Relaxed surfaces of NbPt3 (Pmmn)

Miller indices refer to the conventional cell with roughly a = 4.6 Å, b = 5.5 Å, c = 4.9 Å. A slab's termination, or an adsorbate's site, needn't be the most stable one. Unless it was free, the lattice is the bulk crystal's, which may come from another functional.

A (001) slab (4 Nb and 12 Pt atoms), relaxed in RPBE:
16
Lattice="4.6365 0 0 0 5.633 0 0 0 23.0533" pbc="T T F"
Pt 1.159 0.004 7.503
Pt 1.159 2.813 7.503
Pt 3.477 4.225 8.093
Nb 3.477 1.408 8.291
Nb 1.159 4.225 9.801
Pt 1.159 1.408 9.938
Pt 3.477 0 10.674
Pt 3.477 2.817 10.674
Pt 1.159 0 12.38
Pt 1.159 2.816 12.38
Pt 3.477 4.225 13.116
Nb 3.477 1.408 13.252
Nb 1.159 4.225 14.763
Pt 1.159 1.408 14.96
Pt 3.477 2.82 15.551
Pt 3.477 5.629 15.551

A (001) slab with H added as an adsorbate (1 H, 8 Nb and 24 Pt atoms), relaxed in RPBE with the first 16 atoms held:
33
Lattice="4.6365 5.633 0 -4.6365 5.633 0 0 0 23.0533" pbc="T T F"
Pt 1.159 2.813 6.253
Pt -3.477 5.637 6.253
Pt 1.159 5.637 6.253
Pt 1.159 8.446 6.253
Pt -1.159 4.225 6.843
Pt 3.477 4.225 6.843
Nb -1.159 1.408 7.041
Nb -1.159 7.041 7.041
Nb -3.477 4.225 8.551
Nb 1.159 4.225 8.551
Pt 1.159 1.408 8.688
Pt 1.159 7.041 8.688
Pt -1.159 2.817 9.424
Pt -1.159 5.633 9.424
Pt 3.477 5.633 9.424
Pt -1.159 8.45 9.424
Pt 1.165 2.821 11.123
Pt -3.471 5.628 11.123
Pt 1.152 5.628 11.123
Pt 1.152 8.454 11.123
Pt -1.16 4.201 11.885
Pt 3.477 4.248 11.885
Nb -1.159 1.408 11.988
Nb -1.16 7.041 11.996
Nb -3.477 4.226 13.521
Nb 1.16 4.224 13.521
Pt -3.451 7.041 13.646
Pt 1.134 7.041 13.646
Pt -1.159 2.827 14.31
Pt -1.158 5.631 14.298
Pt 3.478 5.622 14.31
Pt -1.158 8.451 14.298
H -1.156 1.408 15.397

A (001) slab with H added as an adsorbate (1 H, 8 Nb and 24 Pt atoms), relaxed in RPBE with the first 16 atoms held:
33
Lattice="4.6365 5.633 0 -4.6365 5.633 0 0 0 23.0533" pbc="T T F"
Pt 1.159 2.813 6.253
Pt -3.477 5.637 6.253
Pt 1.159 5.637 6.253
Pt 1.159 8.446 6.253
Pt -1.159 4.225 6.843
Pt 3.477 4.225 6.843
Nb -1.159 1.408 7.041
Nb -1.159 7.041 7.041
Nb -3.477 4.225 8.551
Nb 1.159 4.225 8.551
Pt 1.159 1.408 8.688
Pt 1.159 7.041 8.688
Pt -1.159 2.817 9.424
Pt -1.159 5.633 9.424
Pt 3.477 5.633 9.424
Pt -1.159 8.45 9.424
Pt 1.172 2.818 11.135
Pt -3.487 5.631 11.126
Pt 1.172 5.632 11.135
Pt 1.15 8.452 11.126
Pt -1.163 4.225 11.854
Pt -1.154 9.858 11.873
Nb -1.158 1.418 11.985
Nb -1.158 7.032 11.985
Nb -3.463 4.225 13.531
Nb 1.15 4.225 13.529
Pt 1.144 1.402 13.704
Pt 1.144 7.047 13.704
Pt -1.154 2.823 14.28
Pt -1.154 5.626 14.28
Pt 3.52 5.659 14.356
Pt -1.117 8.423 14.356
H 2.65 4.225 15.076

A (001) slab with H added as an adsorbate (1 H, 8 Nb and 24 Pt atoms), relaxed in RPBE with the first 16 atoms held:
33
Lattice="4.6365 5.633 0 -4.6365 5.633 0 0 0 23.0533" pbc="T T F"
Pt 1.159 2.813 6.253
Pt -3.477 5.637 6.253
Pt 1.159 5.637 6.253
Pt 1.159 8.446 6.253
Pt -1.159 4.225 6.843
Pt 3.477 4.225 6.843
Nb -1.159 1.408 7.041
Nb -1.159 7.041 7.041
Nb -3.477 4.225 8.551
Nb 1.159 4.225 8.551
Pt 1.159 1.408 8.688
Pt 1.159 7.041 8.688
Pt -1.159 2.817 9.424
Pt -1.159 5.633 9.424
Pt 3.477 5.633 9.424
Pt -1.159 8.45 9.424
Pt 1.159 5.613 11.118
Pt 1.159 8.467 11.12
Pt 1.159 2.786 11.179
Pt -3.477 5.658 11.175
Pt -1.159 4.224 11.862
Pt 3.477 4.224 11.862
Nb -1.124 7.04 11.998
Nb 3.443 7.04 11.998
Nb 1.159 4.242 13.513
Nb 1.159 9.836 13.513
Pt 1.159 1.41 13.732
Pt 1.159 7.04 13.723
Pt -1.2 2.829 14.298
Pt -1.121 5.619 14.296
Pt 3.439 5.619 14.296
Pt -1.119 8.462 14.298
H -3.477 7.007 15.317
